Relaxed structures from a DFT study of N on O's site in amorphous In-Ga-Zn oxide (In:Ga:Zn = 4:2:3)

They can include metastable forms and reference structures, such as a clean host or a free molecule. Learned potentials proposed many of the starting structures, and made any amorphous part.

A periodic cell (Ga16In32NO95Zn24, charge -1), relaxed in HSE06:
168
Lattice="13.0345 0 0 0 13.0345 0 0 0 13.0345" pbc="T T T"
Zn 8.802 0.016 0.002
In 11.688 2.759 0.082
In 12.547 6.472 0.061
O 12.831 4.456 0.298
O 10.766 7.717 0.292
In 8.245 4.338 0.351
O 0.019 1.197 0.617
O 5.739 0.382 0.77
In 3.234 5.536 0.88
O 7.429 8.493 0.92
O 8.09 11.467 0.915
O 6.388 3.444 0.987
Zn 8.996 7.286 1.096
Zn 1.767 8.524 1.33
O 4.919 9.978 1.443
In 11.929 12.497 1.43
O 8.362 1.249 1.51
O 2.998 0.958 1.576
Ga 6.634 1.723 1.611
Zn 11.511 9.035 1.566
O 12.568 10.585 1.656
In 6.149 11.608 1.725
O 0.005 7.614 1.807
Ga 1.259 1.181 1.974
O 11.133 2.914 2.132
O 8.65 5.555 2.051
O 2.998 7.199 2.134
O 2.162 10.144 2.239
O 3.493 4.2 2.415
Zn 5.34 3.961 2.594
O 9.999 9.305 2.742
Zn 9.095 11.039 2.651
O 0.487 12.778 2.93
In 9.745 1.624 2.959
Zn 6.423 8.872 2.996
O 10.414 12.61 3.024
Zn 4.084 0.8 3.242
O 5.715 1.963 3.218
O 1.047 2.468 3.25
Ga 0.782 10.903 3.157
Zn 12.461 3.613 3.251
Zn 3.753 10.357 3.29
O 7.265 10.721 3.349
O 4.871 12.062 3.413
Ga 7.851 5.737 3.678
In 0.197 6.954 3.754
Ga 3.45 7.573 3.878
O 7.602 7.57 3.939
O 6.278 4.844 4.023
O 0.581 4.976 4.057
O 8.449 2.775 4.23
In 2.517 3.958 4.193
N 4.756 8.88 4.261
O 12.746 9.954 4.453
In 10.782 9.22 4.637
O 1.716 7.906 4.707
O 2.2 11.028 4.713
O 3.005 0.952 4.844
Zn 1.022 1.16 4.771
O 10.87 1.756 4.782
O 11.459 7.257 4.767
Zn 6.157 11.316 4.772
O 3.421 5.969 4.865
In 6.481 2.555 5.088
In 11.106 12.761 5.23
Ga 9.869 3.239 5.334
O 11.251 4.487 5.279
O 8.762 5.431 5.259
O 9.985 10.98 5.344
O 4.261 3.339 5.376
Zn 3.321 12.239 5.646
Ga 7.642 7.988 5.731
In 5.154 5.303 5.838
Ga 10.381 6.179 5.821
O 13.026 0.008 5.871
O 1.458 3.017 5.868
In 1.282 9.61 5.865
O 7.167 9.761 6.106
O 6.946 0.856 6.262
O 9.43 7.984 6.348
O 5.018 11.461 6.338
In 0.024 4.388 6.354
In 5.05 9.16 6.438
Zn 2.493 6.734 6.538
O 6.199 7.134 6.581
In 3.167 2.111 6.778
O 6.487 3.86 6.754
In 8.711 10.963 6.945
O 2.973 8.691 6.954
O 9.267 3.172 7.076
Zn 8.128 4.991 7.131
O 0.805 6.081 7.201
O 10.184 12.986 7.2
O 2.847 0.044 7.43
O 3.924 5.684 7.574
O 10.086 5.718 7.612
O 0.516 10.491 7.582
In 0.919 12.495 7.649
In 8.506 1.236 7.696
In 5.642 12.912 7.724
O 4.85 1.892 8.103
O 12.227 3.732 8.163
Ga 9.955 8.063 8.226
O 11.781 8.012 8.318
O 7.713 12.246 8.308
Ga 10.434 3.923 8.432
O 9.363 9.848 8.505
Ga 6.069 3.382 8.573
O 2.311 2.775 8.698
O 5.154 9.278 8.66
Ga 11.109 0.381 8.809
O 7.092 5.189 8.78
O 12.906 0.667 8.934
Zn 2.903 4.675 8.941
In 5.326 6.366 9.032
In 3.056 8.956 9.021
Zn 12.821 9.494 9.045
O 10.093 1.849 9.178
O 7.257 2.096 9.222
Zn 0.403 2.638 9.236
In 0.032 6.525 9.171
O 1.224 8.21 9.713
O 5.09 12.557 9.701
Zn 3.684 1.895 9.808
O 4.8 4.23 9.756
O 9.421 7.494 9.893
O 2.419 10.746 9.922
O 9.676 4.303 10.023
O 1.325 5.072 9.96
O 3.681 7.181 9.978
In 8.743 11.281 10.038
O 10.663 12.087 9.961
Ga 6.034 9.158 10.268
In 8.303 5.811 10.413
O 6.609 7.352 10.416
Ga 3.513 12.052 10.484
Zn 6.39 0.684 10.644
In 8.807 2.49 10.768
O 12.269 9.802 10.901
O 2.619 0.62 11.006
O 7.208 10.332 10.984
O 12.117 6.715 11.088
O 8.178 0.4 11.232
O 0.084 2.535 11.236
In 10.759 8.322 11.243
Zn 2.299 7.435 11.288
O 4.993 1.855 11.4
O 7.316 3.938 11.481
Zn 1.112 10.351 11.496
Zn 0.677 0.709 11.565
Ga 11.392 11.437 11.554
In 1.286 4.211 11.819
O 5.043 8.909 11.841
O 9.823 10.187 11.754
In 5.237 3.918 11.895
O 0.141 11.976 11.905
O 3.935 11.689 12.268
O 3.171 3.809 12.539
O 8.233 6.277 12.484
O 2.303 9.15 12.53
O 9.714 3.002 12.623
In 6.307 7.351 12.59
O 1.666 6.291 12.689
In 3.908 0.73 12.812
Zn 8.114 9.954 12.757
O 10.704 12.686 12.844
Ga 3.978 9.957 12.909
O 5.096 5.773 12.985
